Relaxed structures: Fm-3m TiN(100) on P4/nmm LaSF(001)

9 cells of TiN(100) on 5 of LaSF(001), with [01-1] along [120]; the film is strained by +0.6% and +0.6% in the plane and +0.0% along its normal. The learned potential PET-MAD placed the film on the substrate, for up to three pairs of terminations. DFT then relaxed up to 6 Å on each side of the interface, with the rest of the substrate held and the rest of the film rigid, and the same atoms of each slab alone.

The interface (30 F, 30 La, 54 N, 30 S and 54 Ti atoms), relaxed in r2SCAN+rVV10:
198
Lattice="4.0386 8.0772 0 -8.0772 4.0386 0 0 0 46.08" pbc="T T F"
S -6.056 4.04 6.901
S -2.017 4.04 6.901
S -6.056 8.078 6.901
S -2.017 8.078 6.901
S 2.022 8.078 6.901
La 0.004 2.014 7.796
La -4.034 6.053 7.796
La 0.004 6.053 7.796
La -4.034 10.092 7.796
La 0.004 10.092 7.796
F -2.017 2.016 9.412
F -4.033 4.034 9.414
F 0.006 4.034 9.414
F -6.055 6.054 9.412
F -2.017 6.054 9.412
F 2.022 6.054 9.412
F -4.033 8.072 9.414
F 0.006 8.072 9.414
F -2.017 10.093 9.412
F -4.033 12.111 9.414
La -6.056 4.037 11.018
La -2.017 4.037 11.018
La -6.056 8.076 11.018
La -2.017 8.076 11.018
La 2.022 8.076 11.018
S -4.039 2.019 11.841
S 0 2.019 11.841
S -4.039 6.058 11.841
S 0 6.058 11.841
S -4.039 10.097 11.841
S -6.058 4.039 13.947
S -2.019 4.039 13.947
S 2.019 4.039 13.947
S -2.019 8.077 13.947
S 2.019 8.077 13.947
La -4.039 2.019 14.769
La 0 2.019 14.769
La -4.039 6.058 14.769
La 0 6.058 14.769
La -4.039 10.097 14.769
F 0 0 16.36
F -2.019 2.019 16.36
F -4.039 4.039 16.36
F 0 4.039 16.36
F -6.058 6.058 16.36
F -2.019 6.058 16.36
F 2.019 6.058 16.36
F -4.039 8.077 16.36
F 0 8.077 16.36
F -2.019 10.096 16.36
La -6.058 4.039 17.951
La -2.019 4.039 17.951
La 2.019 4.039 17.951
La -2.019 8.077 17.951
La 2.019 8.077 17.951
S -4.039 2.019 18.774
S 0 2.019 18.774
S -4.039 6.058 18.774
S 0 6.058 18.774
S -4.039 10.097 18.774
S -6.058 4.039 20.879
S -2.019 4.039 20.879
S 2.019 4.039 20.879
S -2.019 8.077 20.879
S 2.019 8.077 20.879
La 0.004 2.022 21.638
La -4.042 6.055 21.638
La -0.002 6.061 21.638
La 0.003 10.093 21.638
La -4.038 10.097 21.661
F 0.001 0.047 23.336
F -1.99 2.013 23.337
F -4.044 4.011 23.337
F 0.007 4.067 23.337
F -6.056 6.058 23.317
F -2.046 6.064 23.337
F 1.973 6.058 23.336
F -4.037 8.029 23.336
F 0.001 8.078 23.317
F -1.971 10.097 23.336
La -2.018 4.038 24.81
La -1.999 8.088 24.85
La -6.067 4.058 24.851
La -6.045 8.058 24.85
La 2.001 8.066 24.852
S -4.039 10.095 25.713
S 0.081 2.119 25.864
S -4.114 5.958 25.864
S -0.098 6.138 25.864
S 0.101 10.019 25.864
N -6.712 4.686 28.518
N -5.381 7.44 28.519
N 1.388 7.417 28.517
N -1.366 8.748 28.52
N -1.366 2.028 28.599
Ti 0.65 2.669 28.586
N -4.023 3.401 28.599
N 0.008 4.686 28.599
Ti -4.667 5.418 28.584
N -2.651 6.059 28.599
Ti -0.634 6.703 28.585
Ti 0.656 9.461 28.586
Ti -2.008 4.044 28.728
Ti 2.042 5.397 28.698
Ti -3.361 8.093 28.699
Ti 3.384 8.072 28.698
N -4.027 10.102 28.673
Ti -2.018 10.768 28.699
N 0.672 2.694 30.632
N -4.688 5.394 30.632
N -0.658 6.724 30.632
N 0.681 9.441 30.632
Ti -1.341 2.009 30.703
Ti -4.042 3.377 30.703
N -2.008 4.044 30.664
Ti -6.693 4.746 30.694
Ti 0.027 4.711 30.703
N 2.033 5.392 30.656
Ti -2.675 6.078 30.703
Ti -5.4 7.38 30.693
Ti 1.329 7.435 30.694
N -3.356 8.085 30.657
N 3.379 8.08 30.656
Ti -1.306 8.729 30.694
Ti -4.028 10.102 30.732
N -2.01 10.773 30.657
N -1.337 2.028 32.797
Ti 0.698 2.687 32.759
N -4.023 3.373 32.797
Ti -2.008 4.044 32.767
N -6.721 4.714 32.791
N 0.008 4.714 32.797
Ti -4.713 5.401 32.759
Ti 2.022 5.388 32.762
N -2.678 6.06 32.797
Ti -0.65 6.749 32.759
N -5.371 7.412 32.791
N 1.361 7.407 32.791
Ti -3.352 8.073 32.762
Ti 3.375 8.091 32.762
N -1.338 8.757 32.791
Ti 0.674 9.415 32.759
N -4.027 10.102 32.809
Ti -1.998 10.777 32.762
Ti -1.335 2.025 34.885
N 0.687 2.696 34.856
Ti -4.027 3.371 34.885
N -2.006 4.043 34.856
Ti -6.72 4.718 34.885
Ti 0.011 4.718 34.885
N -4.698 5.389 34.856
N 2.033 5.389 34.856
Ti -2.681 6.064 34.885
N -0.66 6.735 34.856
Ti -5.373 7.41 34.885
Ti 1.357 7.41 34.885
N -3.352 8.081 34.856
N 3.379 8.081 34.856
Ti -1.335 8.756 34.885
N 0.687 9.428 34.856
Ti -4.027 10.102 34.885
N -2.006 10.774 34.856
N -1.333 2.023 36.981
Ti 0.685 2.697 36.961
N -4.025 3.369 36.981
Ti -2.007 4.043 36.961
N -6.717 4.715 36.981
N 0.014 4.715 36.981
Ti -4.7 5.389 36.961
Ti 2.031 5.389 36.961
N -2.679 6.061 36.981
Ti -0.661 6.735 36.961
N -5.371 7.408 36.981
N 1.36 7.408 36.981
Ti -3.354 8.082 36.961
Ti 3.377 8.081 36.961
N -1.332 8.754 36.981
Ti 0.685 9.428 36.961
N -4.025 10.1 36.981
Ti -2.007 10.774 36.961
Ti -1.333 2.023 38.956
Ti -4.025 3.369 38.956
Ti -6.718 4.716 38.956
Ti 0.013 4.716 38.956
Ti -2.679 6.062 38.956
Ti -5.371 7.408 38.956
Ti 1.36 7.408 38.956
Ti -1.333 8.754 38.956
Ti -4.025 10.1 38.956
N 0.687 2.698 39.132
N -2.005 4.044 39.132
N -4.698 5.39 39.132
N 2.033 5.39 39.132
N -0.659 6.737 39.132
N -3.351 8.083 39.132
N 3.38 8.083 39.132
N 0.687 9.429 39.132
N -2.005 10.775 39.132

The strained slab of Fm-3m TiN(100) alone (54 N and 54 Ti atoms), relaxed in r2SCAN+rVV10:
108
Lattice="4.0386 8.0772 0 -8.0772 4.0386 0 0 0 24" pbc="T T F"
N -1.333 2.027 6.715
N -4.025 3.373 6.715
N -6.718 4.719 6.715
N 0.013 4.719 6.715
N -2.679 6.065 6.715
N -5.371 7.411 6.715
N 1.359 7.411 6.715
N -1.333 8.758 6.715
N -4.025 10.104 6.715
Ti 0.686 2.7 6.879
Ti -2.006 4.046 6.879
Ti -4.699 5.392 6.879
Ti 2.033 5.392 6.879
Ti -0.66 6.738 6.879
Ti -3.352 8.085 6.879
Ti 3.379 8.084 6.879
Ti 0.686 9.431 6.879
Ti -2.006 10.777 6.879
N 0.686 2.7 8.839
N -2.006 4.046 8.839
N -4.698 5.392 8.839
N 2.033 5.392 8.839
N -0.66 6.739 8.839
N -3.352 8.085 8.839
N 3.379 8.085 8.839
N 0.686 9.431 8.839
N -2.006 10.777 8.839
Ti -1.333 2.027 8.902
Ti -4.025 3.373 8.902
Ti -6.717 4.719 8.902
Ti 0.013 4.719 8.902
Ti -2.679 6.065 8.902
Ti -5.372 7.411 8.902
Ti 1.36 7.411 8.902
Ti -1.333 8.758 8.902
Ti -4.025 10.104 8.902
Ti 0.687 2.7 10.942
Ti -2.006 4.046 10.942
Ti -4.698 5.392 10.942
Ti 2.033 5.392 10.942
Ti -0.659 6.739 10.942
Ti -3.352 8.085 10.942
Ti 3.379 8.085 10.942
Ti 0.687 9.431 10.942
Ti -2.006 10.777 10.942
N -1.333 2.027 10.984
N -4.025 3.373 10.984
N -6.718 4.719 10.984
N 0.013 4.719 10.984
N -2.679 6.065 10.984
N -5.371 7.412 10.984
N 1.36 7.412 10.984
N -1.333 8.758 10.984
N -4.025 10.104 10.984
N 0.688 2.699 13.042
N -2.004 4.045 13.042
N -4.697 5.391 13.042
N 2.034 5.391 13.042
N -0.658 6.737 13.042
N -3.35 8.083 13.042
N 3.381 8.083 13.042
N 0.688 9.43 13.042
N -2.004 10.776 13.042
Ti -1.334 2.027 13.071
Ti -4.026 3.374 13.071
Ti -6.718 4.72 13.071
Ti 0.013 4.72 13.071
Ti -2.68 6.066 13.071
Ti -5.372 7.412 13.071
Ti 1.359 7.412 13.071
Ti -1.334 8.758 13.071
Ti -4.026 10.105 13.071
Ti 0.686 2.699 15.147
Ti -2.006 4.045 15.147
Ti -4.698 5.391 15.147
Ti 2.033 5.391 15.147
Ti -0.66 6.737 15.147
Ti -3.352 8.084 15.147
Ti 3.379 8.084 15.147
Ti 0.686 9.43 15.147
Ti -2.006 10.776 15.147
N -1.331 2.025 15.167
N -4.024 3.371 15.167
N -6.716 4.717 15.167
N 0.015 4.718 15.167
N -2.677 6.064 15.167
N -5.37 7.41 15.167
N 1.361 7.41 15.167
N -1.331 8.756 15.167
N -4.024 10.102 15.167
Ti -1.331 2.025 17.143
Ti -4.024 3.372 17.143
Ti -6.716 4.718 17.143
Ti 0.015 4.718 17.143
Ti -2.677 6.064 17.143
Ti -5.37 7.41 17.143
Ti 1.361 7.41 17.143
Ti -1.331 8.756 17.143
Ti -4.024 10.103 17.143
N 0.689 2.7 17.318
N -2.004 4.046 17.318
N -4.696 5.393 17.318
N 2.035 5.393 17.318
N -0.658 6.739 17.318
N -3.35 8.085 17.318
N 3.381 8.085 17.318
N 0.689 9.431 17.318
N -2.004 10.777 17.318
